Relaxed structures: Ag3VTe4

In Ag3VTe4, every Ag atom was replaced by Li or Au. Each began in the structure of Ag3VTe4, and the atoms and the lattice relaxed within its symmetry.

Ag3VTe4 (P-43m), relaxed in PBEsol (Quantum ESPRESSO):
{"group": "P-43m", "cell": {"a": 6.3}, "sites": [["Ag", "3c", 0, 0.5, 0.5], ["Te", "4e", 0.2599, 0.2599, 0.2599], ["V", "1b", 0.5, 0.5, 0.5]]}

Ag3VTe4 (P-43m), relaxed in LAK (VASP):
{"group": "P-43m", "cell": {"a": 6.593}, "sites": [["Ag", "3c", 0, 0.5, 0.5], ["Te", "4e", 0.2693, 0.2693, 0.2693], ["V", "1b", 0.5, 0.5, 0.5]]}

Ag3VTe4 (P-43m), relaxed in rev-vdW-DF2 (CP2K):
{"group": "P-43m", "cell": {"a": 6.413}, "sites": [["Ag", "3c", 0, 0.5, 0.5], ["Te", "4e", 0.2604, 0.2604, 0.2604], ["V", "1b", 0.5, 0.5, 0.5]]}

Li3VTe4 (P-43m), relaxed in LDA (VASP):
{"group": "P-43m", "cell": {"a": 6.292}, "sites": [["Li", "3c", 0, 0.5, 0.5], ["Te", "4e", 0.2712, 0.2712, 0.2712], ["V", "1b", 0.5, 0.5, 0.5]]}

Li3VTe4 (P-43m), relaxed in LAK (VASP):
{"group": "P-43m", "cell": {"a": 6.6}, "sites": [["Li", "3c", 0, 0.5, 0.5], ["Te", "4e", 0.2775, 0.2775, 0.2775], ["V", "1b", 0.5, 0.5, 0.5]]}

Li3VTe4 (P-43m), relaxed in HISS (our DFT code):
{"group": "P-43m", "cell": {"a": 6.632}, "sites": [["Li", "3c", 0, 0.5, 0.5], ["Te", "4e", 0.2841, 0.2841, 0.2841], ["V", "1b", 0.5, 0.5, 0.5]]}

Li3VTe4 (P-43m), relaxed in rev-vdW-DF2 (CP2K):
{"group": "P-43m", "cell": {"a": 6.429}, "sites": [["Li", "3c", 0, 0.5, 0.5], ["Te", "4e", 0.2716, 0.2716, 0.2716], ["V", "1b", 0.5, 0.5, 0.5]]}

Au3VTe4 (P-43m), relaxed in HSE06 (our DFT code):
{"group": "P-43m", "cell": {"a": 6.302}, "sites": [["Au", "3c", 0, 0.5, 0.5], ["Te", "4e", 0.2613, 0.2613, 0.2613], ["V", "1b", 0.5, 0.5, 0.5]]}

Au3VTe4 (P-43m), relaxed in PBEsol (Quantum ESPRESSO):
{"group": "P-43m", "cell": {"a": 6.192}, "sites": [["Au", "3c", 0, 0.5, 0.5], ["Te", "4e", 0.2522, 0.2522, 0.2522], ["V", "1b", 0.5, 0.5, 0.5]]}

Au3VTe4 (P-43m), relaxed in LAK (VASP):
{"group": "P-43m", "cell": {"a": 6.369}, "sites": [["Au", "3c", 0, 0.5, 0.5], ["Te", "4e", 0.2585, 0.2585, 0.2585], ["V", "1b", 0.5, 0.5, 0.5]]}

Au3VTe4 (P-43m), relaxed in HISS (our DFT code):
{"group": "P-43m", "cell": {"a": 6.295}, "sites": [["Au", "3c", 0, 0.5, 0.5], ["Te", "4e", 0.263, 0.263, 0.263], ["V", "1b", 0.5, 0.5, 0.5]]}

Au3VTe4 (P-43m), relaxed in rev-vdW-DF2 (CP2K):
{"group": "P-43m", "cell": {"a": 6.26}, "sites": [["Au", "3c", 0, 0.5, 0.5], ["Te", "4e", 0.2505, 0.2505, 0.2505], ["V", "1b", 0.5, 0.5, 0.5]]}

Au3VTe4 (P-43m), held on the lattice of Ag3VTe4, relaxed in HSE06 (our DFT code):
{"group": "P-43m", "cell": {"a": 6.496}, "sites": [["Au", "3c", 0, 0.5, 0.5], ["Te", "4e", 0.2697, 0.2697, 0.2697], ["V", "1b", 0.5, 0.5, 0.5]]}

Au3VTe4 (P-43m), held on the lattice of Ag3VTe4, relaxed in PBEsol (Quantum ESPRESSO):
{"group": "P-43m", "cell": {"a": 6.3}, "sites": [["Au", "3c", 0, 0.5, 0.5], ["Te", "4e", 0.2582, 0.2582, 0.2582], ["V", "1b", 0.5, 0.5, 0.5]]}

Au3VTe4 (P-43m), held on the lattice of Ag3VTe4, relaxed in LDA (VASP):
{"group": "P-43m", "cell": {"a": 6.169}, "sites": [["Au", "3c", 0, 0.5, 0.5], ["Te", "4e", 0.2538, 0.2538, 0.2538], ["V", "1b", 0.5, 0.5, 0.5]]}

Au3VTe4 (P-43m), held on the lattice of Ag3VTe4, relaxed in LAK (VASP):
{"group": "P-43m", "cell": {"a": 6.593}, "sites": [["Au", "3c", 0, 0.5, 0.5], ["Te", "4e", 0.268, 0.268, 0.268], ["V", "1b", 0.5, 0.5, 0.5]]}

Au3VTe4 (P-43m), held on the lattice of Ag3VTe4, relaxed in HISS (our DFT code):
{"group": "P-43m", "cell": {"a": 6.512}, "sites": [["Au", "3c", 0, 0.5, 0.5], ["Te", "4e", 0.2721, 0.2721, 0.2721], ["V", "1b", 0.5, 0.5, 0.5]]}

Au3VTe4 (P-43m), held on the lattice of Ag3VTe4, relaxed in rev-vdW-DF2 (CP2K):
{"group": "P-43m", "cell": {"a": 6.413}, "sites": [["Au", "3c", 0, 0.5, 0.5], ["Te", "4e", 0.2586, 0.2586, 0.2586], ["V", "1b", 0.5, 0.5, 0.5]]}
